Relaxed structures: Ag3AlGa2O6

In Ag3AlGa2O6, every Ag atom was replaced by Li, Cu or Au. Each began in the structure of Ag3AlGa2O6, and the atoms and the lattice relaxed within its symmetry.

Ag3AlGa2O6 (C2/m), relaxed in PBEsol (our DFT code):
{"group": "C2/m", "cell": {"a": 5.111, "b": 8.852, "c": 6.379, "beta": 105.5}, "sites": [["Ag", "2a", 0, 0, 0], ["Ag", "4g", 0, 0.3344, 0], ["Al", "2d", 0, 0.5, 0.5], ["Ga", "4h", 0, 0.1667, 0.5], ["O", "4i", 0.1235, 0, 0.339], ["O", "8j", 0.1077, 0.3384, 0.3389]]}

Ag3AlGa2O6 (C2/m), relaxed in LDA (VASP):
{"group": "C2/m", "cell": {"a": 5.06, "b": 8.763, "c": 6.314, "beta": 105.5}, "sites": [["Ag", "2a", 0, 0, 0], ["Ag", "4g", 0, 0.3345, 0], ["Al", "2d", 0, 0.5, 0.5], ["Ga", "4h", 0, 0.1667, 0.5], ["O", "4i", 0.1231, 0, 0.3382], ["O", "8j", 0.1074, 0.3384, 0.3381]]}

Ag3AlGa2O6 (C2/m), relaxed in MS-PBEl (VASP):
{"group": "C2/m", "cell": {"a": 5.156, "b": 8.936, "c": 6.438, "beta": 105.49}, "sites": [["Ag", "2a", 0, 0, 0], ["Ag", "4g", 0, 0.3346, 0], ["Al", "2d", 0, 0.5, 0.5], ["Ga", "4h", 0, 0.1667, 0.5], ["O", "4i", 0.1244, 0, 0.34], ["O", "8j", 0.1077, 0.3387, 0.3399]]}

Ag3AlGa2O6 (C2/m), relaxed in HISS (our DFT code):
{"group": "C2/m", "cell": {"a": 5.104, "b": 8.841, "c": 6.362, "beta": 105.52}, "sites": [["Ag", "2a", 0, 0, 0], ["Ag", "4g", 0, 0.3344, 0], ["Al", "2d", 0, 0.5, 0.5], ["Ga", "4h", 0, 0.1667, 0.5], ["O", "4i", 0.1229, 0, 0.3405], ["O", "8j", 0.1087, 0.3379, 0.3404]]}

Ag3AlGa2O6 (C2/m), relaxed in HSE06 (our DFT code):
{"group": "C2/m", "cell": {"a": 5.129, "b": 8.883, "c": 6.393, "beta": 105.52}, "sites": [["Ag", "2a", 0, 0, 0], ["Ag", "4g", 0, 0.3345, 0], ["Al", "2d", 0, 0.5, 0.5], ["Ga", "4h", 0, 0.1667, 0.5], ["O", "4i", 0.1236, 0, 0.3405], ["O", "8j", 0.1083, 0.3382, 0.3404]]}

Li3AlGa2O6 (started in P-31m), relaxed in r2SCAN (VASP):
{"group": "C2/m", "cell": {"a": 4.934, "b": 8.548, "c": 4.978, "beta": 90.06}, "sites": [["Al", "2d", 0, 0.5, 0.5], ["Ga", "4h", 0, 0.1667, 0.5], ["Li", "2b", 0, 0.5, 0], ["Li", "4g", 0, 0.1659, 0], ["O", "4i", 0.1776, 0, 0.7177], ["O", "8j", 0.1615, 0.3388, 0.7174]]}

Li3AlGa2O6 (started in P-31m), relaxed in HISS (our DFT code):
{"group": "C2/m", "cell": {"a": 4.903, "b": 8.493, "c": 4.962, "beta": 90.01}, "sites": [["Al", "2d", 0, 0.5, 0.5], ["Ga", "4h", 0, 0.1667, 0.5], ["Li", "2b", 0, 0.5, 0], ["Li", "4g", 0, 0.1668, 0], ["O", "4i", 0.176, 0, 0.7148], ["O", "8j", 0.162, 0.3381, 0.7148]]}

Li3AlGa2O6 (P-31m), relaxed in HSE06 (our DFT code):
{"group": "P-31m", "cell": {"a": 4.926, "c": 4.985}, "sites": [["Al", "1b", 0, 0, 0.5], ["Ga", "2d", "1/3", "2/3", 0.5], ["Li", "1a", 0, 0, 0], ["Li", "2c", "1/3", "2/3", 0], ["O", "6k", 0, 0.3234, 0.716]]}

Cu3AlGa2O6 (C2/m), relaxed in r2SCAN (VASP):
{"group": "C2/m", "cell": {"a": 5.077, "b": 8.794, "c": 5.951, "beta": 106.53}, "sites": [["Al", "2d", 0, 0.5, 0.5], ["Cu", "2a", 0, 0, 0], ["Cu", "4g", 0, 0.3374, 0], ["Ga", "4h", 0, 0.1667, 0.5], ["O", "4i", 0.1199, 0, 0.3257], ["O", "8j", 0.1028, 0.339, 0.3257]]}

Cu3AlGa2O6 (C2/m), relaxed in MS-PBEl (VASP):
{"group": "C2/m", "cell": {"a": 5.111, "b": 8.865, "c": 5.991, "beta": 106.51}, "sites": [["Al", "2d", 0, 0.5, 0.5], ["Cu", "2a", 0, 0, 0], ["Cu", "4g", 0, 0.3378, 0], ["Ga", "4h", 0, 0.1668, 0.5], ["O", "4i", 0.1199, 0, 0.326], ["O", "8j", 0.103, 0.339, 0.3261]]}

Cu3AlGa2O6 (C2/m), relaxed in HISS (our DFT code):
{"group": "C2/m", "cell": {"a": 5.066, "b": 8.776, "c": 5.91, "beta": 106.61}, "sites": [["Al", "2d", 0, 0.5, 0.5], ["Cu", "2a", 0, 0, 0], ["Cu", "4g", 0, 0.3368, 0], ["Ga", "4h", 0, 0.1667, 0.5], ["O", "4i", 0.1184, 0, 0.3264], ["O", "8j", 0.104, 0.3381, 0.3265]]}

Cu3AlGa2O6 (C2/m), relaxed in HSE06 (our DFT code):
{"group": "C2/m", "cell": {"a": 5.091, "b": 8.818, "c": 5.936, "beta": 106.62}, "sites": [["Al", "2d", 0, 0.5, 0.5], ["Cu", "2a", 0, 0, 0], ["Cu", "4g", 0, 0.3369, 0], ["Ga", "4h", 0, 0.1667, 0.5], ["O", "4i", 0.1191, 0, 0.3262], ["O", "8j", 0.1035, 0.3385, 0.3263]]}

Au3AlGa2O6 (C2/m), relaxed in LDA (VASP):
{"group": "C2/m", "cell": {"a": 5.089, "b": 8.812, "c": 6.313, "beta": 105.58}, "sites": [["Al", "2d", 0, 0.5, 0.5], ["Au", "2a", 0, 0, 0], ["Au", "4g", 0, 0.3345, 0], ["Ga", "4h", 0, 0.1667, 0.5], ["O", "4i", 0.1239, 0, 0.3401], ["O", "8j", 0.108, 0.3383, 0.3399]]}

Au3AlGa2O6 (C2/m), relaxed in r2SCAN (VASP):
{"group": "C2/m", "cell": {"a": 5.149, "b": 8.919, "c": 6.382, "beta": 105.61}, "sites": [["Al", "2d", 0, 0.5, 0.5], ["Au", "2a", 0, 0, 0], ["Au", "4g", 0, 0.3346, 0], ["Ga", "4h", 0, 0.1666, 0.5], ["O", "4i", 0.125, 0, 0.3415], ["O", "8j", 0.1082, 0.3386, 0.3414]]}

Au3AlGa2O6 (C2/m), relaxed in MS-PBEl (VASP):
{"group": "C2/m", "cell": {"a": 5.17, "b": 8.957, "c": 6.396, "beta": 105.65}, "sites": [["Al", "2d", 0, 0.5, 0.5], ["Au", "2a", 0, 0, 0], ["Au", "4g", 0, 0.335, 0], ["Ga", "4h", 0, 0.1667, 0.5], ["O", "4i", 0.1247, 0, 0.3408], ["O", "8j", 0.1078, 0.3387, 0.3407]]}

Au3AlGa2O6 (C2/m), relaxed in HISS (our DFT code):
{"group": "C2/m", "cell": {"a": 5.142, "b": 8.905, "c": 6.302, "beta": 105.79}, "sites": [["Al", "2d", 0, 0.5, 0.5], ["Au", "2a", 0, 0, 0], ["Au", "4g", 0, 0.3346, 0], ["Ga", "4h", 0, 0.1667, 0.5], ["O", "4i", 0.1231, 0, 0.3411], ["O", "8j", 0.1089, 0.3378, 0.341]]}

Au3AlGa2O6 (C2/m), relaxed in HSE06 (our DFT code):
{"group": "C2/m", "cell": {"a": 5.159, "b": 8.936, "c": 6.342, "beta": 105.74}, "sites": [["Al", "2d", 0, 0.5, 0.5], ["Au", "2a", 0, 0, 0], ["Au", "4g", 0, 0.3347, 0], ["Ga", "4h", 0, 0.1667, 0.5], ["O", "4i", 0.1239, 0, 0.3413], ["O", "8j", 0.1086, 0.3381, 0.3411]]}

Au3AlGa2O6 (C2/m), held on the lattice of Ag3AlGa2O6, relaxed in PBEsol (our DFT code):
{"group": "C2/m", "cell": {"a": 5.111, "b": 8.852, "c": 6.379, "beta": 105.5}, "sites": [["Al", "2d", 0, 0.5, 0.5], ["Au", "2a", 0, 0, 0], ["Au", "4g", 0, 0.3345, 0], ["Ga", "4h", 0, 0.1667, 0.5], ["O", "4i", 0.1239, 0, 0.3398], ["O", "8j", 0.1079, 0.3384, 0.3397]]}

Au3AlGa2O6 (C2/m), held on the lattice of Ag3AlGa2O6, relaxed in r2SCAN (VASP):
{"group": "C2/m", "cell": {"a": 5.117, "b": 8.863, "c": 6.412, "beta": 105.43}, "sites": [["Al", "2d", 0, 0.5, 0.5], ["Au", "2a", 0, 0, 0], ["Au", "4g", 0, 0.3345, 0], ["Ga", "4h", 0, 0.1667, 0.5], ["O", "4i", 0.1249, 0, 0.3409], ["O", "8j", 0.1079, 0.3387, 0.3408]]}

Au3AlGa2O6 (C2/m), held on the lattice of Ag3AlGa2O6, relaxed in MS-PBEl (VASP):
{"group": "C2/m", "cell": {"a": 5.156, "b": 8.936, "c": 6.438, "beta": 105.5}, "sites": [["Al", "2d", 0, 0.5, 0.5], ["Au", "2a", 0, 0, 0], ["Au", "4g", 0, 0.3349, 0], ["Ga", "4h", 0, 0.1667, 0.5], ["O", "4i", 0.1246, 0, 0.3405], ["O", "8j", 0.1077, 0.3387, 0.3403]]}

Au3AlGa2O6 (C2/m), held on the lattice of Ag3AlGa2O6, relaxed in HISS (our DFT code):
{"group": "C2/m", "cell": {"a": 5.104, "b": 8.841, "c": 6.362, "beta": 105.52}, "sites": [["Al", "2d", 0, 0.5, 0.5], ["Au", "2a", 0, 0, 0], ["Au", "4g", 0, 0.3346, 0], ["Ga", "4h", 0, 0.1667, 0.5], ["O", "4i", 0.1229, 0, 0.3403], ["O", "8j", 0.1086, 0.3378, 0.3402]]}

Au3AlGa2O6 (C2/m), held on the lattice of Ag3AlGa2O6, relaxed in HSE06 (our DFT code):
{"group": "C2/m", "cell": {"a": 5.129, "b": 8.883, "c": 6.394, "beta": 105.52}, "sites": [["Al", "2d", 0, 0.5, 0.5], ["Au", "2a", 0, 0, 0], ["Au", "4g", 0, 0.3346, 0], ["Ga", "4h", 0, 0.1667, 0.5], ["O", "4i", 0.1238, 0, 0.3406], ["O", "8j", 0.1083, 0.3382, 0.3405]]}
